Relaxed structures: Fm-3m PtIn2(111) on P63/mmc Mg(0001)

9 cells of PtIn2(111) on 19 of Mg(0001), with [1-10] along [7-810]; the film is strained by +1.1% and +1.1% in the plane and −1.2% along its normal. The learned potential PET-MAD placed the film on the substrate, for up to three pairs of terminations. DFT then relaxed up to 6 Å on each side of the interface, with the rest of the substrate held and the rest of the film rigid, and the same atoms of each slab alone.

The interface (72 In, 95 Mg and 36 Pt atoms), relaxed in r2SCAN+rVV10:
203
Lattice="-1.5709 -13.6042 0 10.9962 -8.1625 0 0 0 38.4" pbc="T T F"
Mg 6.284 -18.139 6.721
Mg 9.425 -18.139 6.721
Mg 1.571 -15.418 6.721
Mg 4.713 -15.418 6.721
Mg 7.855 -15.418 6.721
Mg 0 -12.697 6.721
Mg 3.142 -12.697 6.721
Mg 6.284 -12.697 6.721
Mg 9.425 -12.697 6.721
Mg 1.571 -9.976 6.721
Mg 4.713 -9.976 6.721
Mg 7.855 -9.976 6.721
Mg 0 -7.255 6.721
Mg 3.142 -7.255 6.721
Mg 6.284 -7.255 6.721
Mg 9.425 -7.255 6.721
Mg 1.571 -4.534 6.721
Mg 4.713 -4.534 6.721
Mg 0 -1.814 6.721
Mg 9.427 -19.954 9.338
Mg 4.714 -17.233 9.338
Mg 7.856 -17.233 9.338
Mg 0.001 -14.512 9.338
Mg 3.143 -14.512 9.338
Mg 6.285 -14.512 9.338
Mg 9.427 -14.512 9.338
Mg 1.572 -11.791 9.338
Mg 4.714 -11.791 9.338
Mg 7.856 -11.791 9.338
Mg 0.001 -9.07 9.338
Mg 3.143 -9.07 9.338
Mg 6.285 -9.071 9.338
Mg 9.427 -9.071 9.338
Mg 1.572 -6.35 9.338
Mg 4.714 -6.35 9.338
Mg 7.856 -6.35 9.338
Mg 0.001 -3.629 9.338
Mg 3.143 -3.629 9.338
Mg 6.283 -18.139 11.935
Mg 9.425 -18.139 11.935
Mg 1.571 -15.418 11.935
Mg 4.713 -15.418 11.935
Mg 7.854 -15.418 11.935
Mg 0 -12.697 11.935
Mg 3.142 -12.697 11.935
Mg 6.283 -12.697 11.935
Mg 9.425 -12.697 11.935
Mg 1.571 -9.976 11.935
Mg 4.713 -9.976 11.935
Mg 7.854 -9.976 11.935
Mg 0 -7.256 11.935
Mg 3.142 -7.256 11.935
Mg 6.283 -7.256 11.935
Mg 9.425 -7.256 11.935
Mg 1.571 -4.535 11.935
Mg 4.713 -4.535 11.935
Mg 0 -1.814 11.935
Mg 9.458 -19.938 14.365
Mg 9.431 -14.547 14.36
Mg 3.117 -9.049 14.364
Mg 4.747 -17.237 14.49
Mg 3.134 -14.485 14.496
Mg 4.662 -11.831 14.502
Mg 7.772 -11.74 14.458
Mg 9.429 -9.172 14.456
Mg 0.001 -9.072 14.529
Mg 6.374 -9.016 14.459
Mg 7.852 -6.279 14.503
Mg 0.061 -3.655 14.513
Mg 3.13 -3.648 14.49
Mg 7.918 -17.193 14.727
Mg -0.059 -14.465 14.665
Mg 6.356 -14.474 14.672
Mg 1.511 -11.759 14.721
Mg 1.581 -6.42 14.728
Mg 4.707 -6.425 14.662
Mg 9.346 -12.817 16.663
Mg 4.661 -9.855 16.653
Mg 9.554 -7.267 16.655
Mg 4.72 -15.555 16.979
Mg 1.677 -15.342 16.981
Mg 4.588 -4.477 16.976
Mg -1.153 -10.429 17.101
Mg 1.75 -9.402 17.094
Mg -0.599 -7.407 17.09
Mg 7.849 -9.983 17.23
Mg 6.37 -18.06 17.251
Mg 3.02 -12.654 17.258
Mg 6.126 -12.418 17.274
Mg 6.611 -7.271 17.277
Mg 1.589 -4.66 17.254
Mg -0.172 -2.101 17.273
Mg 7.501 -14.975 17.792
Mg -0.228 -13.233 17.817
Mg 3.699 -7.181 17.8
In 8.472 -17.124 19.234
In 1.159 -11.296 19.233
In 1.338 -6.941 19.231
In 8.784 -12.29 19.322
In 5.36 -9.632 19.322
In 9.384 -7.993 19.319
In 4.671 -14.094 19.37
In 5.866 -5.172 19.368
In 2.002 -2.497 19.374
Pt 5.817 -16.552 19.573
Pt 1.987 -13.878 19.59
Pt 3.159 -4.931 19.577
Pt 9.737 -14.789 19.73
Pt 2.722 -9.195 19.745
Pt 9.509 -19.524 19.751
Pt 6.23 -12.053 20.096
Pt 10.449 -10.325 20.097
Pt 6.85 -7.541 20.097
In 3.139 -16.343 20.764
In 6.905 -19.05 20.888
In 7.276 -14.549 20.931
In -0.481 -13.636 20.939
In 3.6 -11.716 20.887
In -0.003 -9.075 20.876
In 4.186 -7.201 20.938
In 0.474 -4.627 20.884
In 7.844 -9.978 21.012
In 5.743 -16.665 22.607
In 2.112 -13.927 22.61
In 3.123 -4.829 22.605
In 9.455 -19.378 22.666
In 9.921 -14.845 22.658
In 2.616 -9.355 22.66
In 6.264 -12.118 22.815
In 10.484 -10.31 22.816
In 6.808 -7.565 22.816
Pt 3.14 -16.347 23.543
Pt 6.83 -19.056 23.606
Pt 7.325 -14.553 23.623
Pt -0.507 -13.622 23.628
Pt 3.636 -11.799 23.607
Pt 0 -9.092 23.592
Pt 4.174 -7.262 23.627
Pt 0.524 -4.585 23.606
Pt 7.855 -10.002 23.681
In 8.38 -16.96 24.49
In 4.714 -14.239 24.49
In 8.903 -12.425 24.49
In 1.049 -11.518 24.49
In 5.238 -9.704 24.49
In 9.427 -7.89 24.49
In 1.572 -6.983 24.49
In 5.761 -5.17 24.49
In 2.096 -2.449 24.49
In 6.809 -19.076 26.355
In 3.144 -16.355 26.355
In 7.333 -14.541 26.355
In -0.521 -13.634 26.355
In 3.667 -11.82 26.355
In 7.856 -10.007 26.355
In 0.002 -9.1 26.355
In 4.191 -7.286 26.355
In 0.526 -4.565 26.355
Pt 8.379 -16.959 27.244
Pt 4.713 -14.239 27.244
Pt 8.902 -12.425 27.244
Pt 1.048 -11.518 27.244
Pt 5.237 -9.704 27.244
Pt 9.426 -7.89 27.244
Pt 1.572 -6.983 27.244
Pt 5.761 -5.169 27.244
Pt 2.095 -2.448 27.244
In 9.425 -19.375 28.125
In 5.759 -16.655 28.125
In 9.948 -14.841 28.125
In 2.094 -13.934 28.125
In 6.283 -12.12 28.125
In 10.472 -10.306 28.125
In 2.618 -9.399 28.125
In 6.807 -7.585 28.125
In 3.141 -4.864 28.125
In 8.376 -16.956 29.994
In 4.711 -14.236 29.994
In 8.9 -12.422 29.994
In 1.045 -11.515 29.994
In 5.234 -9.701 29.994
In 9.423 -7.887 29.994
In 1.569 -6.98 29.994
In 5.758 -5.166 29.994
In 2.092 -2.445 29.994
Pt 9.422 -19.376 30.875
Pt 5.756 -16.655 30.875
Pt 9.945 -14.841 30.875
Pt 2.091 -13.934 30.875
Pt 6.28 -12.12 30.875
Pt 10.469 -10.306 30.875
Pt 2.615 -9.399 30.875
Pt 6.804 -7.586 30.875
Pt 3.138 -4.865 30.875
In 6.804 -19.073 31.673
In 3.139 -16.352 31.673
In 7.328 -14.538 31.673
In -0.527 -13.631 31.673
In 3.662 -11.818 31.673
In 7.851 -10.004 31.673
In -0.003 -9.097 31.673
In 4.186 -7.283 31.673
In 0.52 -4.562 31.673

The strained slab of Fm-3m PtIn2(111) alone (72 In and 36 Pt atoms), relaxed in r2SCAN+rVV10:
108
Lattice="-1.5709 -13.6042 0 10.9962 -8.1625 0 0 0 25.6" pbc="T T F"
In 8.368 -16.928 6.546
In 4.703 -14.207 6.546
In 8.892 -12.393 6.546
In 1.037 -11.486 6.546
In 5.226 -9.672 6.546
In 9.415 -7.858 6.546
In 1.561 -6.951 6.546
In 5.75 -5.137 6.546
In 2.085 -2.417 6.546
Pt 9.415 -19.345 7.367
Pt 5.75 -16.624 7.367
Pt 9.938 -14.81 7.367
Pt 2.084 -13.903 7.367
Pt 6.273 -12.089 7.367
Pt 10.462 -10.276 7.367
Pt 2.608 -9.369 7.367
Pt 6.797 -7.555 7.367
Pt 3.131 -4.834 7.367
In 6.797 -19.044 8.223
In 3.132 -16.324 8.223
In 7.321 -14.51 8.223
In -0.533 -13.603 8.223
In 3.656 -11.789 8.223
In 7.845 -9.975 8.223
In -0.01 -9.068 8.223
In 4.179 -7.254 8.223
In 0.514 -4.533 8.223
In 9.418 -19.354 10.102
In 5.752 -16.633 10.102
In 9.941 -14.819 10.102
In 2.087 -13.912 10.102
In 6.276 -12.098 10.102
In 10.465 -10.284 10.102
In 2.61 -9.377 10.102
In 6.799 -7.563 10.102
In 3.134 -4.842 10.102
Pt 6.8 -19.053 10.969
Pt 3.134 -16.332 10.969
Pt 7.323 -14.518 10.969
Pt -0.531 -13.611 10.969
Pt 3.658 -11.797 10.969
Pt 7.847 -9.984 10.969
Pt -0.007 -9.076 10.969
Pt 4.182 -7.263 10.969
Pt 0.516 -4.542 10.969
In 8.372 -16.939 11.86
In 4.706 -14.218 11.86
In 8.895 -12.404 11.86
In 1.041 -11.497 11.86
In 5.23 -9.684 11.86
In 9.419 -7.87 11.86
In 1.565 -6.963 11.86
In 5.754 -5.149 11.86
In 2.088 -2.428 11.86
In 6.801 -19.055 13.725
In 3.136 -16.334 13.725
In 7.325 -14.521 13.725
In -0.529 -13.614 13.725
In 3.66 -11.8 13.725
In 7.849 -9.986 13.725
In -0.006 -9.079 13.725
In 4.183 -7.265 13.725
In 0.518 -4.544 13.725
Pt 8.371 -16.939 14.614
Pt 4.706 -14.218 14.614
Pt 8.895 -12.404 14.614
Pt 1.04 -11.497 14.614
Pt 5.229 -9.683 14.614
Pt 9.418 -7.869 14.614
Pt 1.564 -6.962 14.614
Pt 5.753 -5.148 14.614
Pt 2.087 -2.428 14.614
In 9.417 -19.355 15.495
In 5.752 -16.634 15.495
In 9.941 -14.82 15.495
In 2.086 -13.913 15.495
In 6.275 -12.099 15.495
In 10.464 -10.285 15.495
In 2.61 -9.378 15.495
In 6.799 -7.565 15.495
In 3.133 -4.844 15.495
In 8.368 -16.936 17.363
In 4.703 -14.215 17.363
In 8.892 -12.401 17.363
In 1.037 -11.494 17.363
In 5.226 -9.68 17.363
In 9.415 -7.866 17.363
In 1.561 -6.959 17.363
In 5.75 -5.145 17.363
In 2.085 -2.425 17.363
Pt 9.414 -19.355 18.244
Pt 5.749 -16.634 18.244
Pt 9.938 -14.82 18.244
Pt 2.083 -13.913 18.244
Pt 6.272 -12.1 18.244
Pt 10.461 -10.286 18.244
Pt 2.607 -9.379 18.244
Pt 6.796 -7.565 18.244
Pt 3.131 -4.844 18.244
In 6.796 -19.052 19.042
In 3.131 -16.331 19.042
In 7.32 -14.518 19.042
In -0.535 -13.611 19.042
In 3.654 -11.797 19.042
In 7.843 -9.983 19.042
In -0.011 -9.076 19.042
In 4.178 -7.262 19.042
In 0.513 -4.541 19.042
